Relaxed structures from a DFT study of interstitial H in amorphous InGaZnO4 of low density (5.53 g/cm³)

They can include metastable forms and reference structures, such as a clean host or a free molecule. Learned potentials proposed many of the starting structures, and made any amorphous part.

A periodic cell (24 Ga, 24 In, 96 O and 24 Zn atoms), relaxed in r2SCAN:
168
Lattice="13.1141 0 0 0 13.1141 0 0 0 13.1141" pbc="T T T"
O 5.52 3.365 0.042
Ga 7.415 3.623 0.073
O 11.914 0.661 0.407
In 9.553 6.324 0.494
O 11.508 5.623 0.555
Zn 0.391 10.429 0.568
O 11.604 10.693 0.56
O 7.643 1.871 0.702
O 1.918 2.472 0.682
Zn 1.89 4.473 0.745
O 6.335 9.355 0.698
O 6.041 12.396 0.797
O 3.761 8.179 0.939
O 3.781 4.976 1
Ga 4.596 9.889 1.01
In 7.571 11.033 0.969
O 8.253 4.761 1.245
O 2.191 12.509 1.272
Ga 4.288 6.61 1.687
O 6.123 6.605 1.747
O 9.689 0.495 1.849
Ga 2.557 1.132 1.773
In 10.736 9.174 1.766
O 4.431 1.32 1.923
Zn 4.644 3.373 2.103
O 12.474 7.766 2.074
O 9.158 10.43 2.063
Ga 11.521 0.729 2.211
O 1.24 9.907 2.238
Zn 12.314 5.774 2.34
O 9.395 7.528 2.262
Ga 8.293 1.567 2.418
O 0.894 4.687 2.49
O 4.179 10.895 2.527
Ga 2.367 11.296 2.674
O 11.729 2.472 2.842
In 5.412 12.699 2.801
Ga 7.662 4.544 3.031
In 7.367 7.747 3.057
Zn 0.469 2.849 3.243
O 6.881 11.242 3.208
O 1.657 1.394 3.323
O 8.889 3.077 3.338
O 6.083 3.749 3.34
O 3.291 6.62 3.263
Ga 0.122 8.924 3.336
O 7.043 0.822 3.53
O 12.299 12.829 3.484
O 3.405 3.707 3.72
Ga 2.293 5.114 3.66
O 11.675 9.892 3.69
O 5.49 8.427 3.777
Ga 10.605 3.439 3.903
O 11.245 5.176 3.877
Zn 9.909 6.609 3.916
Zn 8.733 10.911 3.868
O 8.051 5.976 4.066
O 2.016 11.703 4.406
Ga 4.436 7.22 4.585
O 8.029 9.135 4.581
Ga 11.563 11.518 4.562
In 6.028 10.164 4.76
In 0.878 0.283 4.925
O 0.406 8.136 4.96
O 9.841 11.816 5.133
In 4.918 3.709 5.189
Ga 6.715 1.019 5.314
O 1.619 5.509 5.316
O 0.218 2.274 5.378
O 4.908 11.849 5.398
O 4.944 1.621 5.454
O 5.211 5.825 5.467
O 10.401 7.252 5.66
O 3.357 8.134 5.735
O 10.536 3.356 5.773
Ga 1.732 7.278 5.88
Zn 3.042 11.617 6.005
O 12.671 12.06 5.974
O 7.26 2.601 6.135
Zn 8.918 8.465 6.149
Zn 1.258 3.777 6.212
Zn 12.082 8.12 6.331
In 11.076 5.355 6.502
O 7.325 12.801 6.46
Zn 3.534 1.331 6.768
O 5.981 9.695 6.821
O 2.084 0.101 6.89
O 2.885 3.182 6.943
In 12.019 2.187 6.988
In 9.216 12.2 7.149
In 8.915 2.943 7.233
O 12.771 4.219 7.338
Zn 4.285 8.872 7.262
In 5.969 6.035 7.365
O 7.732 7.329 7.418
O 11.888 9.605 7.385
O 8.943 9.972 7.506
In 5.646 11.896 7.494
O 10.142 1.335 7.621
O 5.279 4.047 7.562
O 1.379 7.352 7.64
Ga 12.591 11.247 7.607
Zn 6.046 2.23 7.718
O 3.525 10.608 7.659
O 9.44 4.861 7.769
O 11.855 6.752 7.871
O 4.967 0.699 8.177
Zn 0.384 5.782 8.353
O 10.957 11.824 8.351
O 4.643 7.309 8.492
In 7.206 9.308 8.477
O 12.659 1.05 8.583
Ga 8.656 6.231 8.656
In 3.509 3.82 8.847
Zn 10.485 9.873 8.785
O 0.797 11.274 8.949
O 7.529 2.639 9.022
Zn 2.715 7.433 8.971
In 1.463 0.404 9.1
Ga 2.629 10.694 9.242
O 6.985 5.607 9.265
O 6.42 11.092 9.269
O 8.633 12.861 9.276
O 2.19 5.479 9.41
In 10.817 0.432 9.56
O 2.865 1.991 9.685
Zn 11.625 7.439 9.676
O 9.665 7.101 9.876
Zn 4.522 0.546 10.137
Ga 6.77 3.986 10.143
O 2.44 9.03 10.136
O 3.037 12.265 10.062
Ga 7.961 1.227 10.216
Zn 5.617 6.908 10.235
O 6.911 8.293 10.232
O 11.768 9.329 10.26
O 4.942 4.062 10.458
O 9.104 9.831 10.492
Zn 7.88 11.481 10.513
O 12.886 6.254 10.7
Zn 0.376 10.082 10.691
O 6.348 0.906 11.015
Ga 8.584 8.104 11.015
O 0.654 1.01 11.095
O 9.595 1.473 11.079
Ga 1.439 5.567 11.12
O 11.295 12.355 11.294
O 7.904 3.973 11.516
In 2.271 2.085 11.762
O 2.536 4.19 11.813
O 4.896 6.49 11.944
In 10.651 10.296 11.877
O 3.802 0.689 12.118
O 0.886 11.519 12.088
Ga 4.431 4.671 12.243
Ga 12.857 12.959 12.158
In 2.611 8.464 12.336
Zn 2.839 12.069 12.332
O 8.064 7.136 12.45
O 0.588 8.929 12.366
O 8.69 11.713 12.376
O 3.588 10.33 12.642
In 9.872 0.315 12.801
O 1.578 6.448 12.752
In 12.562 7.215 12.758
O 10.611 8.214 12.782
In 5.662 1.118 13.035
Zn 6.296 7.489 13.09
